Relaxed structures from a DFT study of a Si dangling bond (backed by three C) near the interface of Al2O3 on 4H-SiC(0001)

They can include metastable forms and reference structures, such as a clean host or a free molecule. Learned potentials proposed many of the starting structures, and made any amorphous part.

A reaction's end (Al50C75H5O81Si75, charge +1), relaxed in r2SCAN:
286
Lattice="11.0974 0 0 -0.4268 11.0892 0 0.2194 0.2714 24.2736" pbc="T T T"
C 8.172 0.772 0.118
C 10.319 3.052 0.215
C 7.308 3.721 0.21
C 4.274 4.412 0.17
C 6.478 6.63 0.22
C 0.434 8.179 0.208
C 5.581 9.603 0.173
C 0.052 0.064 0.289
C 5.168 1.49 0.308
C 3.423 7.485 0.266
C 8.675 8.887 0.252
C 2.581 10.449 0.281
C 2.206 2.309 0.374
C 1.285 5.206 0.368
C 9.453 5.952 0.422
Si 6.479 0.24 0.798
Si 8.6 2.495 0.787
Si 5.601 3.244 0.835
Si 4.733 6.163 0.758
Si 6.886 8.375 0.783
Si 8.994 10.657 0.848
Si 0.451 1.813 0.88
Si 7.724 5.423 0.898
Si 1.699 6.986 0.86
Si 3.918 9.179 0.892
Si 0.867 9.87 0.88
Si 3.485 1.045 0.977
Si 2.631 4.028 0.998
Si 10.698 4.712 1.045
Si 9.908 7.671 0.984
C 6.465 0.27 2.719
C 8.596 2.495 2.722
C 5.598 3.243 2.744
C 4.731 6.199 2.701
C 6.903 8.412 2.707
C 9.019 10.64 2.749
C 3.469 1.032 2.822
C 0.487 1.777 2.776
C 2.614 3.998 2.844
C 7.728 5.445 2.785
C 1.747 6.939 2.77
C 9.877 7.679 2.839
C 3.886 9.176 2.768
C 0.91 9.898 2.773
C 10.714 4.714 2.878
Si 1.753 0.531 3.412
Si 9.865 1.276 3.387
Si 6.888 2.002 3.358
Si 3.91 2.763 3.429
Si 8.992 4.208 3.426
Si 6.014 4.969 3.382
Si 3.044 5.733 3.41
Si 8.156 7.177 3.401
Si 5.182 7.921 3.351
Si 2.183 8.663 3.404
Si 10.295 9.414 3.412
Si 7.312 10.136 3.37
Si 4.34 10.883 3.405
Si 0.907 3.485 3.455
Si 0.057 6.451 3.455
C 1.76 0.528 5.303
C 9.869 1.274 5.291
C 6.881 2.004 5.271
C 3.901 2.751 5.315
C 0.911 3.483 5.333
C 9.006 4.219 5.316
C 6.019 4.971 5.286
C 3.044 5.716 5.307
C 0.057 6.445 5.334
C 8.157 7.184 5.298
C 5.176 7.922 5.266
C 2.188 8.659 5.301
C 10.298 9.412 5.303
C 7.309 10.136 5.274
C 4.326 10.879 5.295
Si 6.459 0.278 5.907
Si 3.471 1.021 5.92
Si 0.481 1.755 5.929
Si 8.579 2.495 5.918
Si 5.613 3.244 5.915
Si 2.621 3.986 5.933
Si 10.72 4.715 5.939
Si 7.728 5.46 5.919
Si 4.751 6.205 5.919
Si 1.765 6.938 5.941
Si 9.866 7.684 5.923
Si 6.877 8.416 5.912
Si 3.898 9.152 5.917
Si 0.911 9.89 5.926
Si 9.011 10.637 5.912
C 6.45 0.274 7.798
C 3.471 1.021 7.807
C 0.488 1.751 7.816
C 8.577 2.494 7.812
C 5.617 3.248 7.809
C 2.622 3.981 7.823
C 10.722 4.711 7.829
C 7.74 5.465 7.81
C 4.752 6.204 7.815
C 1.763 6.927 7.832
C 9.869 7.684 7.806
C 6.874 8.415 7.807
C 3.892 9.153 7.818
C 0.915 9.88 7.814
C 9.009 10.635 7.801
Si 8.144 0.765 8.433
Si 5.183 1.518 8.424
Si 2.202 2.253 8.439
Si 10.288 2.973 8.424
Si 7.32 3.752 8.448
Si 4.333 4.476 8.438
Si 9.447 5.966 8.438
Si 6.461 6.69 8.449
Si 8.58 8.909 8.434
Si 10.727 11.105 8.424
Si 1.336 5.201 8.456
Si 3.469 7.429 8.455
Si 0.478 8.155 8.451
Si 5.598 9.642 8.455
Si 2.616 10.392 8.451
C 8.123 0.758 10.335
C 5.185 1.532 10.302
C 10.279 2.953 10.31
C 4.334 4.469 10.339
C 9.466 5.98 10.325
C 6.467 6.686 10.347
C 8.574 8.915 10.319
C 10.73 11.087 10.31
C 2.21 2.259 10.354
C 7.335 3.773 10.377
C 1.33 5.181 10.376
C 3.457 7.421 10.361
C 0.485 8.141 10.353
C 5.584 9.636 10.367
C 2.614 10.406 10.364
Si 0.491 1.725 10.87
Si 8.563 2.471 10.903
Si 5.629 3.248 10.918
Si 10.692 4.689 10.908
Si 9 10.633 10.9
Si 6.409 0.274 10.985
Si 3.499 1.048 10.966
Si 2.634 3.981 10.951
Si 7.784 5.524 10.991
Si 4.762 6.199 10.952
Si 1.753 6.9 10.975
Si 9.86 7.712 10.969
Si 6.871 8.411 10.992
Si 3.878 9.145 10.963
Si 0.911 9.861 10.951
H 0.537 1.653 12.345
H 4.734 6.17 12.446
O 10.538 4.547 12.517
O 9.076 10.716 12.54
O 6.193 0.325 12.62
O 3.649 1.154 12.65
O 8.467 2.401 12.579
O 5.637 3.2 12.594
O 2.777 4.005 12.639
O 1.827 6.852 12.645
O 9.736 7.889 12.633
O 6.895 8.286 12.596
O 3.75 9.237 12.62
O 0.878 9.668 12.6
O 8.025 5.694 12.654
H 10.741 3.156 13.213
Al 4.255 10.812 13.477
Al 4.044 2.919 13.56
Al 9.12 4.518 13.581
Al 8.105 7.526 13.594
Al 9.556 1.043 13.708
Al 2.021 8.499 13.685
Al 10.194 9.456 13.694
Al 6.922 2.384 13.767
Al 2.57 5.452 13.928
O 10.497 2.647 14.041
O 10.5 11.167 14.389
O 8.003 1.078 14.641
O 5.183 1.999 14.648
O 7.73 3.849 14.581
O 8.706 8.952 14.635
O 2.725 10.155 14.602
O 3.945 4.419 14.729
O 2.88 7.109 14.734
O 0.477 8.795 14.794
O 2.095 1.694 14.94
Al 1.106 11.07 14.9
O 1.263 4.586 14.961
O 9.748 5.386 14.999
O 5.161 10.495 15.143
Al 0.808 2.837 15.151
O 7.571 6.86 15.227
Al 7.832 5.183 15.804
Al 6.699 11.208 15.793
Al 0.115 5.545 15.968
Al 3.833 9.638 16.08
Al 4.747 1.401 16.242
Al 8.137 8.413 16.242
Al 4.444 4.426 16.42
Al 2.843 7.192 16.495
O 10.907 2.394 16.587
O 0.977 6.915 16.639
Al 0.369 8.641 16.63
O 0.57 10.709 16.63
O 6.254 4.418 16.761
O 4.535 8.021 16.825
O 6.407 1.405 16.898
O 2.315 8.913 16.856
O 7.365 10.029 16.905
O 3.472 11.15 17.024
O 4.078 2.807 17.139
O 9.693 8.453 17.163
O 8.913 5.102 17.289
O 3.256 5.556 17.261
Al 0.214 0.982 17.593
O 0.353 4.702 17.602
Al 6.838 2.953 17.725
Al 10.031 3.592 17.745
O 7.285 7.442 17.708
Al 1.918 10.476 17.859
O 8.526 2.666 18.108
Al 5.624 7.789 18.218
O 1.849 1.142 18.362
Al 1.876 5.188 18.407
Al 8.662 6.509 18.362
O 9.633 11.223 18.535
Al 3.296 2.14 18.581
O 0.576 9.081 18.609
Al 7.12 10.32 18.695
O 5.537 9.496 18.884
Al 9.898 9.095 19.001
O 10.671 2.581 19.174
O 2.386 3.579 19.194
Al 9.142 1.468 19.404
O 6.147 3.474 19.363
O 9.837 7.25 19.434
O 2.678 10.032 19.361
O 7.372 0.824 19.544
O 4.608 1.198 19.469
O 5.359 6.469 19.519
O 8.171 9.284 19.61
O 8.143 5.51 19.744
O 1.685 6.446 19.675
Al 4.301 10.477 19.678
Al 1.777 8.43 19.829
Al 6.479 5.132 19.949
Al 1.026 2.832 20.099
Al 5.906 2.06 20.47
O 3.387 8.146 20.583
Al 9.437 6.28 20.927
O 10.197 9.719 20.919
O 1.521 1.362 21.029
Al 4.417 6.902 21.072
O 9.624 1.186 21.195
O 0.667 4.173 21.166
Al 1.503 5.806 21.423
Al 8.52 9.179 21.408
O 4.516 10.335 21.438
Al 11.155 0.266 21.486
O 1.36 9.079 21.517
O 4.416 2.555 21.601
O 3.417 5.469 21.593
O 11.025 6.834 21.739
O 8.283 7.389 21.709
O 7.203 2.338 21.789
O 6.454 5.147 21.779
O 5.732 7.884 21.853
O 9.251 4.68 22.007
Al 3.023 9.33 22.038
O 7.278 10.363 21.96
Al 2.979 1.432 22.127
Al 8.265 0.945 22.38
Al 7.659 3.954 22.52
Al 0.006 8.5 22.544
Al 5.761 9.603 22.482
Al 3.927 4.061 22.614
Al 6.884 6.784 22.569
Al 10.845 4.181 22.727
O 2.749 10.949 23.029
O 0.389 0.349 23.137
O 3.51 8.017 23.106
O 9.379 9.138 23.107
O 2.596 2.808 23.172
O 1.231 5.233 23.21
H 5.362 1.753 23.488
H 9.724 6.27 23.608

A reaction's end (Al50C75H5O81Si75, charge +1), relaxed in r2SCAN under constraints:
286
Lattice="11.0974 0 0 -0.4268 11.0892 0 0.2194 0.2714 24.2736" pbc="T T T"
C 8.169 0.782 0.121
C 10.316 3.064 0.221
C 7.306 3.732 0.212
C 4.272 4.423 0.172
C 6.475 6.642 0.222
C 0.429 8.192 0.206
C 5.577 9.614 0.177
C 0.048 0.076 0.293
C 5.165 1.502 0.312
C 3.421 7.497 0.274
C 8.669 8.899 0.258
C 2.579 10.461 0.284
C 2.204 2.321 0.376
C 1.283 5.219 0.371
C 9.451 5.965 0.425
Si 6.476 0.251 0.799
Si 8.597 2.506 0.788
Si 5.599 3.256 0.837
Si 4.731 6.174 0.76
Si 6.882 8.386 0.786
Si 0.449 1.826 0.881
Si 7.722 5.435 0.898
Si 1.695 7 0.861
Si 3.915 9.192 0.896
Si 0.864 9.882 0.88
Si 8.991 10.668 0.852
Si 3.483 1.058 0.979
Si 2.629 4.041 0.997
Si 10.696 4.726 1.048
Si 9.905 7.684 0.985
C 6.463 0.285 2.723
C 8.593 2.51 2.725
C 5.596 3.257 2.747
C 4.729 6.213 2.704
C 6.9 8.427 2.711
C 3.466 1.046 2.825
C 0.485 1.792 2.779
C 2.611 4.014 2.846
C 7.726 5.46 2.787
C 1.744 6.955 2.773
C 9.875 7.694 2.841
C 3.884 9.191 2.773
C 0.907 9.913 2.776
C 9.016 10.656 2.755
C 10.711 4.729 2.881
Si 1.75 0.546 3.412
Si 9.862 1.291 3.389
Si 6.886 2.017 3.36
Si 3.908 2.778 3.428
Si 8.989 4.224 3.427
Si 6.012 4.985 3.382
Si 3.042 5.749 3.409
Si 8.154 7.192 3.403
Si 5.18 7.936 3.353
Si 2.181 8.68 3.405
Si 10.293 9.429 3.413
Si 7.31 10.15 3.372
Si 4.339 10.898 3.406
Si 0.904 3.5 3.455
Si 0.055 6.467 3.456
C 1.757 0.547 5.308
C 9.867 1.292 5.297
C 6.879 2.021 5.275
C 3.9 2.769 5.314
C 0.909 3.502 5.337
C 9.003 4.237 5.318
C 6.017 4.988 5.287
C 3.043 5.736 5.307
C 0.055 6.464 5.336
C 8.155 7.202 5.3
C 5.175 7.94 5.269
C 2.186 8.679 5.304
C 10.296 9.43 5.306
C 7.307 10.153 5.279
C 4.325 10.896 5.297
Si 6.458 0.295 5.909
Si 3.471 1.039 5.915
Si 0.478 1.775 5.927
Si 8.575 2.515 5.92
Si 5.611 3.263 5.914
Si 2.622 4.008 5.927
Si 10.716 4.736 5.938
Si 7.725 5.479 5.921
Si 4.75 6.223 5.921
Si 1.763 6.957 5.941
Si 9.863 7.702 5.925
Si 6.876 8.432 5.917
Si 3.899 9.17 5.918
Si 0.907 9.908 5.925
Si 9.009 10.654 5.913
C 6.449 0.293 7.8
C 3.473 1.039 7.804
C 0.484 1.775 7.833
C 8.571 2.516 7.818
C 5.614 3.268 7.807
C 2.623 4.007 7.818
C 10.72 4.737 7.829
C 7.737 5.485 7.809
C 4.753 6.224 7.817
C 1.763 6.95 7.829
C 9.866 7.705 7.808
C 6.874 8.434 7.812
C 3.894 9.173 7.819
C 0.912 9.901 7.818
C 9.008 10.656 7.809
Si 8.139 0.786 8.438
Si 5.185 1.539 8.422
Si 2.218 2.282 8.412
Si 10.273 3.013 8.414
Si 4.335 4.499 8.439
Si 9.439 5.989 8.445
Si 8.578 8.927 8.443
Si 2.618 10.408 8.449
Si 10.722 11.116 8.416
Si 7.311 3.779 8.454
Si 1.335 5.227 8.455
Si 6.462 6.707 8.46
Si 3.47 7.449 8.458
Si 0.476 8.172 8.451
Si 5.6 9.66 8.462
C 8.116 0.781 10.337
C 5.179 1.552 10.297
C 2.215 2.287 10.344
C 10.265 2.994 10.33
C 4.331 4.489 10.339
C 9.46 6.002 10.321
C 0.485 8.165 10.349
C 8.578 8.94 10.325
C 10.73 11.117 10.339
C 7.323 3.796 10.373
C 1.334 5.21 10.363
C 6.472 6.699 10.352
C 3.46 7.444 10.36
C 5.59 9.653 10.375
C 2.614 10.422 10.357
Si 0.487 1.775 10.634
Si 8.533 2.496 10.909
Si 5.62 3.268 10.931
Si 10.701 4.749 10.946
Si 8.979 10.656 10.921
Si 6.4 0.293 10.988
Si 3.503 1.055 10.955
Si 2.632 4.021 10.951
Si 7.791 5.535 11.042
Si 4.768 6.221 10.958
Si 1.758 6.925 10.975
Si 9.861 7.725 10.971
Si 6.877 8.418 11.008
Si 3.884 9.163 10.969
Si 0.924 9.871 10.961
H 0.956 1.606 12.418
H 4.731 6.187 12.45
O 10.599 4.647 12.527
O 6.172 0.359 12.619
O 3.609 1.158 12.63
H 0.366 2.102 12.572
O 8.409 2.449 12.565
O 5.597 3.196 12.603
O 2.758 4.01 12.631
O 1.829 6.874 12.638
O 9.753 7.893 12.626
O 6.919 8.272 12.606
O 3.754 9.26 12.621
O 0.888 9.689 12.602
O 9.066 10.748 12.551
O 8.031 5.671 12.678
Al 4.244 10.833 13.499
Al 4.001 2.908 13.572
Al 9.324 4.13 13.639
Al 8.121 7.426 13.575
Al 2.014 8.492 13.694
Al 10.176 9.424 13.71
Al 9.531 1.015 13.797
Al 6.885 2.358 13.76
Al 2.544 5.434 13.943
O 10.354 2.6 14.056
O 10.489 11.124 14.4
O 7.943 1.026 14.624
O 5.118 1.932 14.634
O 7.733 3.757 14.6
O 8.699 8.913 14.625
O 2.712 10.157 14.605
O 3.928 4.399 14.731
O 2.872 7.094 14.736
O 2.013 1.701 14.847
O 0.474 8.772 14.789
Al 1.094 11.064 14.905
O 1.254 4.563 14.962
O 9.76 5.21 15.044
Al 0.69 2.824 15.073
O 5.154 10.449 15.14
O 7.626 6.815 15.24
Al 7.929 5.129 15.741
Al 6.67 11.175 15.802
Al 0.122 5.5 15.989
Al 3.823 9.619 16.08
Al 8.14 8.384 16.233
Al 4.733 1.395 16.262
Al 4.44 4.414 16.423
Al 2.833 7.174 16.498
O 10.914 2.393 16.608
O 0.967 6.895 16.634
Al 0.366 8.622 16.626
O 0.572 10.706 16.631
O 6.236 4.39 16.756
O 4.523 8.008 16.829
O 6.393 1.391 16.898
O 2.302 8.897 16.852
O 7.363 10.012 16.908
O 3.462 11.134 17.02
O 4.047 2.794 17.137
O 9.695 8.458 17.157
O 8.896 5.078 17.316
O 3.249 5.544 17.267
Al 0.216 0.978 17.596
O 0.349 4.696 17.635
Al 6.841 2.954 17.708
O 7.281 7.443 17.713
Al 10.027 3.58 17.755
Al 1.911 10.464 17.862
O 8.522 2.641 18.108
Al 5.62 7.779 18.213
O 1.846 1.127 18.374
Al 1.877 5.176 18.419
Al 8.639 6.486 18.366
O 9.639 11.214 18.543
Al 3.285 2.134 18.591
O 0.574 9.073 18.615
Al 7.116 10.307 18.695
O 5.533 9.484 18.887
Al 9.891 9.083 18.99
O 10.658 2.579 19.195
O 2.384 3.572 19.213
Al 9.139 1.456 19.406
O 6.148 3.462 19.361
O 9.822 7.24 19.426
O 2.682 10.016 19.356
O 4.601 1.191 19.471
O 5.351 6.46 19.518
O 7.363 0.81 19.553
O 8.173 9.285 19.617
O 1.687 6.445 19.68
Al 4.3 10.471 19.677
O 8.128 5.507 19.763
Al 1.776 8.426 19.833
Al 6.467 5.118 19.949
Al 1.017 2.833 20.109
Al 5.913 2.048 20.461
O 3.382 8.141 20.596
Al 9.431 6.283 20.927
O 10.198 9.706 20.939
O 1.518 1.363 21.038
Al 4.417 6.897 21.066
O 9.618 1.172 21.2
O 0.664 4.178 21.176
Al 1.5 5.811 21.426
Al 8.514 9.181 21.413
O 4.512 10.334 21.439
Al 11.154 0.262 21.489
O 1.361 9.089 21.52
O 4.419 2.554 21.603
O 3.415 5.472 21.6
O 11.021 6.841 21.737
O 8.282 7.391 21.718
O 7.202 2.338 21.791
O 6.441 5.144 21.785
O 5.727 7.882 21.854
O 9.246 4.685 22.014
Al 3.021 9.334 22.04
O 7.271 10.362 21.968
Al 2.981 1.438 22.127
Al 8.261 0.944 22.381
Al 7.654 3.955 22.519
Al -0.004 8.515 22.532
Al 5.754 9.601 22.484
Al 3.934 4.064 22.613
Al 6.88 6.784 22.569
Al 10.84 4.192 22.731
O 2.75 10.957 23.034
O 0.385 0.357 23.142
O 3.513 8.033 23.118
O 9.369 9.147 23.116
O 2.598 2.816 23.174
O 1.225 5.245 23.215
H 5.359 1.765 23.492
H 9.723 6.283 23.611

A reaction's end (Al50C75H5O81Si75, charge +1), relaxed in r2SCAN:
286
Lattice="11.0974 0 0 -0.4268 11.0892 0 0.2194 0.2714 24.2736" pbc="T T T"
C 8.168 0.78 0.122
C 10.315 3.058 0.216
C 7.304 3.729 0.21
C 4.27 4.421 0.172
C 6.473 6.639 0.223
C 0.429 8.187 0.21
C 5.575 9.611 0.176
C 0.047 0.071 0.294
C 5.163 1.498 0.311
C 3.418 7.492 0.27
C 8.669 8.896 0.256
C 2.577 10.456 0.288
C 2.202 2.317 0.375
C 1.28 5.213 0.367
C 9.448 5.961 0.422
Si 6.474 0.248 0.802
Si 8.595 2.503 0.789
Si 5.597 3.252 0.838
Si 4.729 6.171 0.763
Si 6.881 8.383 0.786
Si 0.448 1.821 0.882
Si 7.72 5.432 0.899
Si 1.694 6.993 0.862
Si 3.913 9.187 0.897
Si 0.862 9.878 0.886
Si 8.989 10.665 0.854
Si 3.481 1.054 0.981
Si 2.627 4.036 0.998
Si 10.693 4.72 1.045
Si 9.903 7.679 0.987
C 6.46 0.28 2.723
C 8.592 2.505 2.723
C 5.594 3.252 2.746
C 4.727 6.209 2.704
C 6.898 8.423 2.709
C 3.464 1.042 2.825
C 0.483 1.787 2.777
C 2.61 4.009 2.845
C 7.724 5.455 2.786
C 1.742 6.949 2.771
C 9.873 7.689 2.84
C 3.882 9.186 2.772
C 0.905 9.908 2.777
C 9.014 10.65 2.754
C 10.71 4.724 2.877
Si 1.748 0.542 3.416
Si 9.861 1.286 3.39
Si 6.884 2.012 3.361
Si 3.905 2.773 3.431
Si 8.989 4.219 3.427
Si 6.01 4.98 3.383
Si 3.039 5.743 3.412
Si 8.152 7.188 3.403
Si 5.178 7.931 3.354
Si 2.179 8.674 3.408
Si 10.291 9.424 3.416
Si 7.308 10.146 3.374
Si 4.335 10.893 3.409
Si 0.902 3.495 3.457
Si 0.053 6.461 3.457
C 1.755 0.541 5.308
C 9.867 1.285 5.293
C 6.878 2.015 5.273
C 3.897 2.763 5.316
C 0.907 3.495 5.334
C 9.003 4.231 5.315
C 6.016 4.982 5.285
C 3.039 5.728 5.309
C 0.053 6.457 5.335
C 8.154 7.198 5.297
C 5.172 7.935 5.268
C 2.184 8.672 5.304
C 10.295 9.424 5.305
C 7.305 10.148 5.278
C 4.32 10.892 5.298
Si 6.454 0.29 5.91
Si 3.465 1.034 5.924
Si 0.476 1.769 5.935
Si 8.578 2.507 5.919
Si 5.609 3.255 5.914
Si 2.617 3.998 5.934
Si 10.716 4.728 5.942
Si 7.726 5.474 5.916
Si 4.748 6.217 5.919
Si 1.76 6.951 5.943
Si 9.863 7.696 5.926
Si 6.874 8.428 5.915
Si 3.894 9.165 5.919
Si 0.905 9.903 5.93
Si 9.008 10.649 5.915
C 6.443 0.287 7.801
C 3.464 1.037 7.814
C 0.483 1.768 7.824
C 8.577 2.507 7.809
C 5.614 3.26 7.806
C 2.619 3.994 7.824
C 10.721 4.727 7.83
C 7.74 5.481 7.8
C 4.751 6.217 7.813
C 1.76 6.943 7.833
C 9.867 7.699 7.808
C 6.871 8.427 7.808
C 3.889 9.167 7.82
C 0.91 9.897 7.82
C 9.007 10.649 7.805
Si 8.138 0.779 8.43
Si 5.175 1.531 8.425
Si 2.194 2.27 8.449
Si 10.285 2.994 8.436
Si 7.322 3.77 8.435
Si 4.331 4.49 8.431
Si 9.444 5.98 8.442
Si 8.577 8.921 8.436
Si 10.723 11.124 8.434
Si 1.335 5.216 8.457
Si 6.463 6.699 8.451
Si 3.467 7.442 8.452
Si 0.474 8.172 8.455
Si 5.596 9.653 8.458
Si 2.611 10.406 8.453
C 8.112 0.771 10.327
C 5.172 1.549 10.311
C 10.272 2.982 10.325
C 7.34 3.791 10.346
C 4.337 4.484 10.331
C 9.465 5.996 10.319
C 6.474 6.689 10.345
C 8.57 8.926 10.319
C 10.723 11.111 10.324
C 2.198 2.28 10.374
C 1.339 5.199 10.37
C 3.457 7.435 10.357
C 0.483 8.162 10.362
C 5.583 9.645 10.374
C 2.61 10.421 10.366
Si 0.47 1.756 10.901
Si 8.553 2.489 10.882
Si 5.646 3.27 10.878
Si 2.64 4.003 10.949
Si 10.702 4.724 10.943
Si 4.77 6.215 10.943
Si 8.987 10.646 10.891
Si 6.399 0.286 10.982
Si 3.481 1.064 10.974
Si 7.799 5.525 11.023
Si 1.753 6.915 10.964
Si 9.856 7.718 10.969
Si 6.872 8.409 10.998
Si 3.874 9.155 10.955
Si 0.905 9.885 10.962
H 0.49 1.698 12.38
H 4.734 6.184 12.438
O 8.41 2.412 12.544
O 10.621 4.684 12.532
O 9.036 10.723 12.531
O 6.146 0.341 12.614
O 5.704 3.265 12.561
O 1.833 6.876 12.639
O 9.73 7.896 12.632
O 6.895 8.25 12.599
O 3.731 9.235 12.621
O 0.89 9.711 12.62
O 3.585 1.144 12.674
O 2.836 4.056 12.651
O 8.04 5.653 12.671
Al 4.222 10.821 13.466
Al 4.229 3.212 13.562
Al 9.328 4.197 13.628
Al 8.089 7.403 13.571
Al 2.057 8.518 13.647
Al 9.514 1.073 13.714
Al 10.048 9.454 13.677
H 2.33 1.519 13.808
Al 6.939 2.386 13.759
Al 2.531 5.503 13.921
O 10.268 2.656 14.092
O 10.36 11.12 14.437
O 7.939 1.043 14.602
O 5.153 2.103 14.642
O 7.744 3.793 14.594
O 8.635 8.897 14.625
O 2.706 10.145 14.605
O 1.878 1.557 14.692
O 3.99 4.565 14.747
O 2.853 7.147 14.733
O 0.457 8.898 14.819
Al 0.933 10.787 14.89
Al 0.614 2.838 15.008
O 1.282 4.542 14.954
O 9.778 5.256 15.047
O 7.598 6.801 15.242
O 5.113 10.578 15.155
Al 7.938 5.137 15.756
Al 6.697 11.202 15.797
Al 0.145 5.502 15.987
Al 3.804 9.665 16.084
Al 4.783 1.408 16.224
Al 8.11 8.374 16.237
Al 4.469 4.457 16.45
Al 2.835 7.21 16.494
O 10.985 2.412 16.596
O 0.966 6.919 16.598
Al 0.343 8.622 16.676
O 0.551 10.738 16.662
O 6.259 4.408 16.78
O 4.522 8.05 16.817
O 6.423 1.418 16.897
O 2.293 8.928 16.865
O 7.342 10.014 16.904
O 3.445 11.188 17.01
O 4.041 2.81 17.092
O 9.67 8.448 17.163
O 8.918 5.086 17.32
O 3.258 5.581 17.276
Al 0.214 1.015 17.636
O 0.374 4.717 17.64
Al 6.868 2.968 17.725
O 7.266 7.442 17.713
Al 10.057 3.595 17.75
Al 1.91 10.497 17.861
O 8.554 2.656 18.114
Al 5.608 7.794 18.218
O 1.858 1.15 18.387
Al 1.902 5.182 18.436
Al 8.642 6.501 18.367
O 9.629 11.21 18.543
Al 3.312 2.14 18.564
O 0.558 9.065 18.614
Al 7.108 10.316 18.696
O 5.521 9.499 18.887
Al 9.877 9.1 19.009
O 10.705 2.543 19.156
O 2.415 3.578 19.208
Al 9.142 1.454 19.41
O 6.151 3.472 19.363
O 9.819 7.251 19.435
O 2.669 10.034 19.355
O 7.37 0.823 19.543
O 4.614 1.198 19.461
O 5.34 6.473 19.52
O 8.154 9.284 19.619
O 1.69 6.453 19.685
Al 4.29 10.477 19.687
O 8.123 5.518 19.758
Al 1.769 8.435 19.836
Al 6.462 5.134 19.952
Al 1.048 2.823 20.1
Al 5.91 2.059 20.467
O 3.381 8.159 20.59
Al 9.427 6.286 20.93
O 10.186 9.722 20.921
O 1.525 1.357 21.042
Al 4.407 6.912 21.079
O 9.623 1.191 21.198
O 0.665 4.17 21.159
Al 1.496 5.808 21.429
Al 8.51 9.183 21.416
O 4.506 10.345 21.445
Al 11.153 0.266 21.492
O 1.351 9.093 21.521
O 4.418 2.556 21.601
O 3.412 5.474 21.598
O 11.021 6.84 21.738
O 8.277 7.393 21.719
O 7.203 2.342 21.789
O 6.44 5.15 21.785
O 5.727 7.892 21.854
O 9.248 4.683 22.006
Al 3.013 9.338 22.048
O 7.272 10.372 21.964
Al 2.985 1.436 22.133
Al 8.264 0.952 22.386
Al 7.653 3.959 22.52
Al -0.001 8.506 22.548
Al 5.755 9.611 22.487
Al 3.931 4.066 22.616
Al 6.875 6.789 22.573
Al 10.841 4.179 22.724
O 2.743 10.954 23.037
O 0.377 0.351 23.143
O 3.505 8.022 23.109
O 9.373 9.146 23.11
O 2.598 2.815 23.173
O 1.224 5.236 23.209
H 5.358 1.761 23.491
H 9.72 6.279 23.609
